Relaxed structures: amorphous Hf0.8Zr0.2O1.22N0.52 on 4H-SiC

The learned potential PET-MAD made the insulator by melting and quenching. DFT then relaxed each cell, the stacks only partly.

A periodic stack with two interfaces, and hydrogen caps where the channel is cut (C120H24Hf28N22O49Si120Zr7), relaxed in r2SCAN:
370
Lattice="9.2284 5.328 0 -9.2284 5.328 0 0 0 43.6175" pbc="T T T"
Si -3.038 5.278 0.033
Si 3.077 5.279 0.007
Si -4.599 7.94 0.009
Si 4.637 7.946 0.027
Si 6.12 5.297 0.075
Si -1.525 7.921 0.068
C 0.016 1.713 0.6
C -4.592 4.393 0.631
C -1.506 4.383 0.602
C 1.552 4.384 0.605
C 4.599 4.395 0.64
C -6.147 7.05 0.6
C -3.067 7.053 0.649
C 0.035 7.057 0.609
C 3.101 7.055 0.621
C 6.168 7.079 0.624
C -1.544 9.729 0.637
C 1.55 9.716 0.571
Si -3.071 1.777 2.518
Si 0.006 1.764 2.498
Si -4.613 4.433 2.515
Si -1.53 4.427 2.502
Si 1.542 4.426 2.503
Si 4.606 4.43 2.525
Si -6.155 7.093 2.497
Si -3.078 7.093 2.526
Si 0.01 7.095 2.509
Si 3.079 7.096 2.517
Si -1.536 9.765 2.522
Si 1.539 9.762 2.49
C -1.538 0.888 3.142
C 1.538 0.888 3.142
C -6.152 3.552 3.142
C -3.076 3.552 3.142
C 0 3.552 3.142
C 3.076 3.552 3.142
C 6.152 3.552 3.142
C -4.614 6.216 3.142
C -1.538 6.216 3.142
C 1.538 6.216 3.142
C 4.614 6.216 3.142
C 0 8.88 3.142
Si -1.538 0.888 5.036
Si 1.538 0.888 5.036
Si -6.152 3.552 5.036
Si -3.076 3.552 5.036
Si 0 3.552 5.036
Si 3.076 3.552 5.036
Si 6.152 3.552 5.036
Si -4.614 6.216 5.036
Si -1.538 6.216 5.036
Si 1.538 6.216 5.036
Si 4.614 6.216 5.036
Si 0 8.88 5.036
C -3.076 1.776 5.666
C 0 1.776 5.666
C 3.076 1.776 5.666
C -7.69 4.44 5.666
C -4.614 4.44 5.666
C -1.538 4.44 5.666
C 1.538 4.44 5.666
C 4.614 4.44 5.666
C 7.69 4.44 5.666
C -3.076 7.104 5.666
C 0 7.104 5.666
C 3.076 7.104 5.666
Si -3.076 1.776 7.554
Si 0 1.776 7.554
Si 3.076 1.776 7.554
Si -7.69 4.44 7.554
Si -4.614 4.44 7.554
Si -1.538 4.44 7.554
Si 1.538 4.44 7.554
Si 4.614 4.44 7.554
Si 7.69 4.44 7.554
Si -3.076 7.104 7.554
Si 0 7.104 7.554
Si 3.076 7.104 7.554
C 0 0 8.178
C -4.614 2.664 8.178
C -1.538 2.664 8.178
C 1.538 2.664 8.178
C 4.614 2.664 8.178
C -6.152 5.328 8.178
C -3.076 5.328 8.178
C 0 5.328 8.178
C 3.076 5.328 8.178
C 6.152 5.328 8.178
C -1.538 7.992 8.178
C 1.538 7.992 8.178
Si 0 0 10.071
Si -4.614 2.664 10.071
Si -1.538 2.664 10.071
Si 1.538 2.664 10.071
Si 4.614 2.664 10.071
Si -6.152 5.328 10.071
Si -3.076 5.328 10.071
Si 0 5.328 10.071
Si 3.076 5.328 10.071
Si 6.152 5.328 10.071
Si -1.538 7.992 10.071
Si 1.538 7.992 10.071
C -3.076 1.776 10.702
C 0 1.776 10.702
C 3.076 1.776 10.702
C -7.69 4.44 10.702
C -4.614 4.44 10.702
C -1.538 4.44 10.702
C 1.538 4.44 10.702
C 4.614 4.44 10.702
C 7.69 4.44 10.702
C -3.076 7.104 10.702
C 0 7.104 10.702
C 3.076 7.104 10.702
H -3.076 1.776 11.772
H 0 1.776 11.772
H 3.076 1.776 11.772
H -7.69 4.44 11.772
H -4.614 4.44 11.772
H -1.538 4.44 11.772
H 1.538 4.44 11.772
H 4.614 4.44 11.772
H 7.69 4.44 11.772
H -3.076 7.104 11.772
H 0 7.104 11.772
H 3.076 7.104 11.772
H -3.076 1.776 15.632
H 0 1.776 15.632
H 3.076 1.776 15.632
H -7.69 4.44 15.632
H -4.614 4.44 15.632
H -1.538 4.44 15.632
H 1.538 4.44 15.632
H 4.614 4.44 15.632
H 7.69 4.44 15.632
H -3.076 7.104 15.632
H 0 7.104 15.632
H 3.076 7.104 15.632
C -3.076 1.776 16.702
C 0 1.776 16.702
C 3.076 1.776 16.702
C -7.69 4.44 16.702
C -4.614 4.44 16.702
C -1.538 4.44 16.702
C 1.538 4.44 16.702
C 4.614 4.44 16.702
C 7.69 4.44 16.702
C -3.076 7.104 16.702
C 0 7.104 16.702
C 3.076 7.104 16.702
Si 0 0 17.333
Si -4.614 2.664 17.333
Si -1.538 2.664 17.333
Si 1.538 2.664 17.333
Si 4.614 2.664 17.333
Si -6.152 5.328 17.333
Si -3.076 5.328 17.333
Si 0 5.328 17.333
Si 3.076 5.328 17.333
Si 6.152 5.328 17.333
Si -1.538 7.992 17.333
Si 1.538 7.992 17.333
C 0 0 19.227
C -4.614 2.664 19.227
C -1.538 2.664 19.227
C 1.538 2.664 19.227
C 4.614 2.664 19.227
C -6.152 5.328 19.227
C -3.076 5.328 19.227
C 0 5.328 19.227
C 3.076 5.328 19.227
C 6.152 5.328 19.227
C -1.538 7.992 19.227
C 1.538 7.992 19.227
Si -3.076 1.776 19.85
Si 0 1.776 19.85
Si 3.076 1.776 19.85
Si -7.69 4.44 19.85
Si -4.614 4.44 19.85
Si -1.538 4.44 19.85
Si 1.538 4.44 19.85
Si 4.614 4.44 19.85
Si 7.69 4.44 19.85
Si -3.076 7.104 19.85
Si 0 7.104 19.85
Si 3.076 7.104 19.85
C -3.076 1.776 21.738
C 0 1.776 21.738
C 3.076 1.776 21.738
C -7.69 4.44 21.738
C -4.614 4.44 21.738
C -1.538 4.44 21.738
C 1.538 4.44 21.738
C 4.614 4.44 21.738
C 7.69 4.44 21.738
C -3.076 7.104 21.738
C 0 7.104 21.738
C 3.076 7.104 21.738
Si -1.538 0.888 22.369
Si 1.538 0.888 22.369
Si -6.152 3.552 22.369
Si -3.076 3.552 22.369
Si 0 3.552 22.369
Si 3.076 3.552 22.369
Si 6.152 3.552 22.369
Si -4.614 6.216 22.369
Si -1.538 6.216 22.369
Si 1.538 6.216 22.369
Si 4.614 6.216 22.369
Si 0 8.88 22.369
C -1.538 0.888 24.262
C 1.538 0.888 24.262
C -6.152 3.552 24.262
C -3.076 3.552 24.262
C 0 3.552 24.262
C 3.076 3.552 24.262
C 6.152 3.552 24.262
C -4.614 6.216 24.262
C -1.538 6.216 24.262
C 1.538 6.216 24.262
C 4.614 6.216 24.262
C 0 8.88 24.262
Si -3.081 1.788 24.891
Si 0.003 1.783 24.895
Si 3.073 1.782 24.91
Si -7.687 4.445 24.899
Si -4.617 4.445 24.899
Si -1.542 4.446 24.901
Si 1.536 4.443 24.904
Si 4.613 4.448 24.888
Si 7.697 4.45 24.877
Si -3.085 7.107 24.894
Si -0.003 7.108 24.879
Si 3.069 7.111 24.911
C -0.032 7.15 26.75
C -3.092 1.827 26.765
C -0.004 1.822 26.784
C 3.057 1.819 26.827
C -7.692 4.482 26.82
C -4.632 4.478 26.776
C -1.555 4.477 26.796
C 1.526 4.479 26.811
C 4.612 4.494 26.773
C 7.705 4.489 26.762
C -3.105 7.141 26.78
C 3.039 7.148 26.821
Si 6.177 5.395 27.337
Si -1.578 8.042 27.347
Si -0.006 0.065 27.4
Si -1.561 2.7 27.393
Si 4.606 2.722 27.444
Si -6.139 5.371 27.401
Si -3.1 5.364 27.419
Si -0.034 5.391 27.414
Si 3.069 5.381 27.387
Si 1.48 8.025 27.418
Si -4.631 2.705 27.495
Si 1.514 2.714 27.484
O -1.462 2.623 29.026
O -3.182 5.361 29.044
O 6.237 5.38 28.974
O -1.617 8.077 28.98
O 0.102 0.174 29.084
O 3.1 5.341 29.086
O -6.159 5.429 29.146
N 0.017 5.544 29.123
O 1.239 8.146 29.08
N -4.642 2.789 29.156
N 4.512 2.866 29.156
N 1.478 2.766 29.254
Hf 4.857 4.629 30.066
Hf 1.436 4.673 30.221
Hf -4.293 4.283 30.284
Hf -7.744 4.476 30.3
Hf -0.524 7.163 30.262
Zr -0.271 1.93 30.403
Hf 3.165 1.956 30.422
O 3.204 3.844 31.45
O -4.656 6.282 31.448
O 1.246 6.398 31.435
O -0.087 8.954 31.42
N 1.451 0.87 31.525
O 0.055 3.714 31.473
O -6.186 3.797 31.463
O -2.897 3.683 31.713
O -1.809 6.466 31.7
O -1.657 1.064 31.772
O 5.865 3.872 31.755
O 4.533 6.443 31.836
Zr 2.693 7.329 32.425
Hf 7.635 4.543 32.531
Hf -1.336 4.734 32.586
Hf -3.099 2.107 33.047
Hf -3.672 6.931 33.06
Hf 4.297 4.763 33.161
Zr -7.48 5.509 33.506
O -1.915 8.173 33.88
O 1.789 8.559 33.922
N -1.464 2.999 34.047
N 6.215 5.544 34.026
N 2.987 6.013 34.026
N -2.879 5.364 34.077
N -5.584 6.042 34.106
O -0.256 5.862 34.181
O -0.284 10.169 34.162
O -4.558 2.965 34.368
N 4.662 3.157 34.371
Zr 0.052 7.765 34.757
N 1.187 1.642 34.97
Zr -0.825 1.472 35.291
Hf 6.352 3.925 35.412
Hf -4.501 4.87 35.353
Hf 3.036 2.365 35.517
Zr -1.427 4.632 35.544
Hf 3.323 7.257 35.624
O 1.383 7.29 36.339
O -1.118 8.226 36.421
O -5.804 3.801 36.624
O 2.677 4.012 36.611
O 7.339 5.478 36.68
N -1.594 2.773 36.908
N -2.954 5.259 36.863
O -5.434 6.431 36.89
O 4.611 6.37 36.877
O -0.135 5.139 37.059
N 5.473 3.436 37.241
Hf 6.287 6.883 38.041
Zr 3.854 4.531 38.061
Hf 0.512 6.797 38.146
Hf -3.357 6.865 38.127
Hf -1.377 9.397 38.125
Hf -6.161 5.083 38.262
Hf -1.489 4.275 38.412
O -1.463 6.29 38.879
N 0.297 8.721 39.053
O -3.067 3.251 39.283
O 7.677 5.841 39.341
N 1.953 5.988 39.329
N -4.654 5.913 39.431
O 4.835 6.031 39.392
N -7.547 5.972 39.516
O -2.609 8.574 39.466
O -0.02 3.473 39.594
O 3.102 3.453 39.605
O 3.264 8.757 39.655
Hf 3.439 6.833 40.537
Hf -0.104 1.663 40.622
Hf 1.418 4.455 40.693
Hf 1.416 9.507 40.679
Hf -4.258 4.347 40.8
Hf -5.973 7.08 40.775
Hf -1.954 9.524 41.074
N 1.515 2.553 41.789
N -6.024 5.178 41.823
N -0.096 10.476 41.792
O -1.409 2.431 41.939
O 3 5.345 41.934
O 1.755 7.891 41.923
O -3.027 5.185 42.016
O 0.146 5.238 41.966
O -4.627 7.915 41.999
O 4.617 7.927 41.957
O 6.022 5.268 42.059
O -1.545 7.933 42.061
Si -1.507 2.596 43.569
Si 1.543 2.598 43.557
Si -6.114 5.263 43.553
Si 0.022 5.279 43.591
Si 1.58 7.927 43.585
Si -0.008 10.587 43.572

A periodic stack with two interfaces, and hydrogen caps where the channel is cut (C120H24Hf28N22O49Si120Zr7), relaxed in r2SCAN:
370
Lattice="9.2284 5.328 0 -9.2284 5.328 0 0 0 43.7716" pbc="T T T"
Si 3.067 5.314 0.038
Si 6.163 5.34 0.036
Si 1.54 7.982 0.042
Si -1.484 2.645 0.087
Si 4.653 2.704 0.111
C -3.063 1.78 0.63
C 0.044 1.764 0.642
C -7.676 4.443 0.604
C -4.596 4.434 0.584
C -1.513 4.435 0.63
C 1.534 4.424 0.592
C -6.12 7.098 0.607
C -3.042 7.089 0.625
C 0.015 7.093 0.635
C 3.091 7.101 0.624
C -1.511 9.768 0.559
C 4.628 4.468 0.677
Si 0.012 1.771 2.516
Si -7.687 4.445 2.499
Si -4.612 4.438 2.49
Si -1.535 4.443 2.514
Si 1.532 4.434 2.499
Si 4.616 4.447 2.543
Si -6.151 7.097 2.505
Si -3.067 7.094 2.516
Si 0.001 7.1 2.517
Si 3.082 7.106 2.513
Si 6.149 7.105 2.519
Si -1.53 9.768 2.493
C -1.538 0.888 3.142
C 1.538 0.888 3.142
C -6.152 3.552 3.142
C -3.076 3.552 3.142
C 0 3.552 3.142
C 3.076 3.552 3.142
C 6.152 3.552 3.142
C -4.614 6.216 3.142
C -1.538 6.216 3.142
C 1.538 6.216 3.142
C 4.614 6.216 3.142
C 0 8.88 3.142
Si -1.538 0.888 5.036
Si 1.538 0.888 5.036
Si -6.152 3.552 5.036
Si -3.076 3.552 5.036
Si 0 3.552 5.036
Si 3.076 3.552 5.036
Si 6.152 3.552 5.036
Si -4.614 6.216 5.036
Si -1.538 6.216 5.036
Si 1.538 6.216 5.036
Si 4.614 6.216 5.036
Si 0 8.88 5.036
C -3.076 1.776 5.666
C 0 1.776 5.666
C 3.076 1.776 5.666
C -7.69 4.44 5.666
C -4.614 4.44 5.666
C -1.538 4.44 5.666
C 1.538 4.44 5.666
C 4.614 4.44 5.666
C 7.69 4.44 5.666
C -3.076 7.104 5.666
C 0 7.104 5.666
C 3.076 7.104 5.666
Si -3.076 1.776 7.554
Si 0 1.776 7.554
Si 3.076 1.776 7.554
Si -7.69 4.44 7.554
Si -4.614 4.44 7.554
Si -1.538 4.44 7.554
Si 1.538 4.44 7.554
Si 4.614 4.44 7.554
Si 7.69 4.44 7.554
Si -3.076 7.104 7.554
Si 0 7.104 7.554
Si 3.076 7.104 7.554
C 0 0 8.178
C -4.614 2.664 8.178
C -1.538 2.664 8.178
C 1.538 2.664 8.178
C 4.614 2.664 8.178
C -6.152 5.328 8.178
C -3.076 5.328 8.178
C 0 5.328 8.178
C 3.076 5.328 8.178
C 6.152 5.328 8.178
C -1.538 7.992 8.178
C 1.538 7.992 8.178
Si 0 0 10.071
Si -4.614 2.664 10.071
Si -1.538 2.664 10.071
Si 1.538 2.664 10.071
Si 4.614 2.664 10.071
Si -6.152 5.328 10.071
Si -3.076 5.328 10.071
Si 0 5.328 10.071
Si 3.076 5.328 10.071
Si 6.152 5.328 10.071
Si -1.538 7.992 10.071
Si 1.538 7.992 10.071
C -3.076 1.776 10.702
C 0 1.776 10.702
C 3.076 1.776 10.702
C -7.69 4.44 10.702
C -4.614 4.44 10.702
C -1.538 4.44 10.702
C 1.538 4.44 10.702
C 4.614 4.44 10.702
C 7.69 4.44 10.702
C -3.076 7.104 10.702
C 0 7.104 10.702
C 3.076 7.104 10.702
H -3.076 1.776 11.772
H 0 1.776 11.772
H 3.076 1.776 11.772
H -7.69 4.44 11.772
H -4.614 4.44 11.772
H -1.538 4.44 11.772
H 1.538 4.44 11.772
H 4.614 4.44 11.772
H 7.69 4.44 11.772
H -3.076 7.104 11.772
H 0 7.104 11.772
H 3.076 7.104 11.772
H -3.076 1.776 15.632
H 0 1.776 15.632
H 3.076 1.776 15.632
H -7.69 4.44 15.632
H -4.614 4.44 15.632
H -1.538 4.44 15.632
H 1.538 4.44 15.632
H 4.614 4.44 15.632
H 7.69 4.44 15.632
H -3.076 7.104 15.632
H 0 7.104 15.632
H 3.076 7.104 15.632
C -3.076 1.776 16.702
C 0 1.776 16.702
C 3.076 1.776 16.702
C -7.69 4.44 16.702
C -4.614 4.44 16.702
C -1.538 4.44 16.702
C 1.538 4.44 16.702
C 4.614 4.44 16.702
C 7.69 4.44 16.702
C -3.076 7.104 16.702
C 0 7.104 16.702
C 3.076 7.104 16.702
Si 0 0 17.333
Si -4.614 2.664 17.333
Si -1.538 2.664 17.333
Si 1.538 2.664 17.333
Si 4.614 2.664 17.333
Si -6.152 5.328 17.333
Si -3.076 5.328 17.333
Si 0 5.328 17.333
Si 3.076 5.328 17.333
Si 6.152 5.328 17.333
Si -1.538 7.992 17.333
Si 1.538 7.992 17.333
C 0 0 19.227
C -4.614 2.664 19.227
C -1.538 2.664 19.227
C 1.538 2.664 19.227
C 4.614 2.664 19.227
C -6.152 5.328 19.227
C -3.076 5.328 19.227
C 0 5.328 19.227
C 3.076 5.328 19.227
C 6.152 5.328 19.227
C -1.538 7.992 19.227
C 1.538 7.992 19.227
Si -3.076 1.776 19.85
Si 0 1.776 19.85
Si 3.076 1.776 19.85
Si -7.69 4.44 19.85
Si -4.614 4.44 19.85
Si -1.538 4.44 19.85
Si 1.538 4.44 19.85
Si 4.614 4.44 19.85
Si 7.69 4.44 19.85
Si -3.076 7.104 19.85
Si 0 7.104 19.85
Si 3.076 7.104 19.85
C -3.076 1.776 21.738
C 0 1.776 21.738
C 3.076 1.776 21.738
C -7.69 4.44 21.738
C -4.614 4.44 21.738
C -1.538 4.44 21.738
C 1.538 4.44 21.738
C 4.614 4.44 21.738
C 7.69 4.44 21.738
C -3.076 7.104 21.738
C 0 7.104 21.738
C 3.076 7.104 21.738
Si -1.538 0.888 22.369
Si 1.538 0.888 22.369
Si -6.152 3.552 22.369
Si -3.076 3.552 22.369
Si 0 3.552 22.369
Si 3.076 3.552 22.369
Si 6.152 3.552 22.369
Si -4.614 6.216 22.369
Si -1.538 6.216 22.369
Si 1.538 6.216 22.369
Si 4.614 6.216 22.369
Si 0 8.88 22.369
C -1.538 0.888 24.262
C 1.538 0.888 24.262
C -6.152 3.552 24.262
C -3.076 3.552 24.262
C 0 3.552 24.262
C 3.076 3.552 24.262
C 6.152 3.552 24.262
C -4.614 6.216 24.262
C -1.538 6.216 24.262
C 1.538 6.216 24.262
C 4.614 6.216 24.262
C 0 8.88 24.262
Si -0.004 1.773 24.896
Si 3.073 1.774 24.889
Si -4.618 4.439 24.885
Si -1.54 4.441 24.894
Si 1.534 4.443 24.887
Si 4.609 4.438 24.899
Si 7.69 4.442 24.897
Si -3.075 7.098 24.888
Si -0.003 7.101 24.904
Si 3.066 7.11 24.89
Si 6.148 7.103 24.898
Si 1.537 9.766 24.901
C 1.516 4.452 26.746
C -0.022 1.77 26.8
C 3.064 1.773 26.773
C -4.628 4.437 26.768
C -1.562 4.436 26.784
C 4.595 4.436 26.801
C 7.672 4.447 26.791
C -3.084 7.088 26.79
C -0.032 7.098 26.795
C 3.042 7.128 26.777
C 6.128 7.101 26.814
C 1.523 9.771 26.791
Si -1.553 2.667 27.387
Si 1.523 2.691 27.378
Si -6.158 5.323 27.426
Si -3.098 5.311 27.399
Si 6.13 5.318 27.426
Si 3.034 5.356 27.402
Si -4.619 7.97 27.363
Si -1.565 7.997 27.401
Si 1.486 7.998 27.436
Si 4.572 7.994 27.376
Si -0.013 10.644 27.427
Si -0.022 5.313 27.45
O -4.593 7.889 29.034
O -1.591 8.097 29.043
O -4.692 2.742 29.058
O -1.582 2.745 29.065
N 1.51 2.681 29.096
O -3.192 5.238 29.073
N -0.011 5.213 29.15
O 6.125 5.315 29.069
N 2.958 5.451 29.094
O 0.051 10.575 29.092
N -6.108 5.292 29.161
N 1.389 8.011 29.188
Hf 1.667 1.021 30.193
Zr 3.325 3.766 30.163
Hf -3.111 3.479 30.294
Hf 1.417 6.171 30.258
Hf -0.3 8.749 30.344
Hf -0.044 3.583 30.394
Zr 3.023 8.852 30.357
Hf -4.382 6.314 30.546
Hf 6.19 5.3 31.009
O 1.577 4.425 31.341
N 3.204 1.896 31.408
O 1.376 9.835 31.385
O 0.219 1.77 31.501
O -3.022 1.852 31.538
N -4.68 4.395 31.514
N -1.703 4.19 31.573
O -0.193 7.061 31.56
N 4.58 4.374 31.682
O 7.944 4.617 31.695
O 2.72 7.194 31.656
O -3.059 6.837 31.903
Hf -1.534 5.968 32.798
Hf 0.347 0.277 32.871
Hf 3.744 3.12 33.173
Zr -2.3 2.945 33.295
Hf 3.104 6.677 33.555
Hf -5.195 4.433 33.686
O 4.846 7.797 33.697
O -7.012 5.839 33.841
O -0.686 4.204 33.855
O -1.153 1.292 34.028
N -3.179 4.707 34.179
O 4.012 5.029 34.211
O -0.045 9.61 34.294
O -4.156 7.865 34.471
O 1.309 6.037 34.565
O -1.303 7.04 34.606
N 2.573 8.39 34.607
N 2.27 3.173 34.702
Hf 0.549 7.905 35.228
Hf 0.518 4.087 35.385
O -5.33 5.093 35.833
Hf -6.884 6.639 35.831
Hf -2.661 8.051 35.806
Hf 8.584 5.641 35.866
Hf 3.495 4.37 36.066
O 0.369 2.133 36.169
Zr -3.146 4.801 36.298
Hf 3.426 8.369 36.513
N -0.992 8.983 36.602
O -1.172 4.258 36.746
O 5.421 4.174 36.87
O -8.101 5.236 36.869
N 3.686 6.308 36.867
O 3.404 2.482 37.051
O 1.632 4.66 37.108
O -3.222 6.746 37.139
N 1.499 7.848 37.12
N -3.811 3.167 37.249
O 7.301 6.422 37.187
Zr 5.409 6.237 37.97
Zr -1.217 2.788 38.255
Hf 1.87 6.292 38.291
Hf 0.272 9.11 38.285
Hf -4.401 8.027 38.551
O 0.234 2.03 39.331
O 0.167 7.02 39.319
N 5.066 4.594 39.528
O -1.116 9.78 39.537
O -2.825 1.955 39.573
O -7.524 4.557 39.634
N 3.277 7.092 39.601
O -1.608 4.402 39.661
O -5.779 7.043 39.701
N -2.989 7.314 39.913
Hf 1.345 1.085 40.739
Hf -1.231 6.187 40.655
Zr -2.471 9.223 40.751
Hf 2.764 8.718 40.921
Hf 4.375 6.008 40.955
Hf -2.749 3.334 41.062
Hf -4.533 6.525 41.199
N -6.123 5.293 41.935
N 4.635 7.962 41.943
N -2.989 5.272 41.954
O 0.134 0.124 42.058
O 1.604 2.513 42.099
O -0.097 5.432 42.101
O 6.083 5.355 42.137
O -1.47 7.908 42.096
O -1.457 2.6 42.224
O 4.784 2.82 42.241
O 3.092 5.28 42.179
O 1.541 7.972 42.172
Si 1.569 2.647 43.724
Si -4.602 2.66 43.721
Si -9.187 5.349 43.697
Si -6.135 5.312 43.698
Si -3.037 5.301 43.724
Si 0.008 5.328 43.727
Si -1.499 7.968 43.763
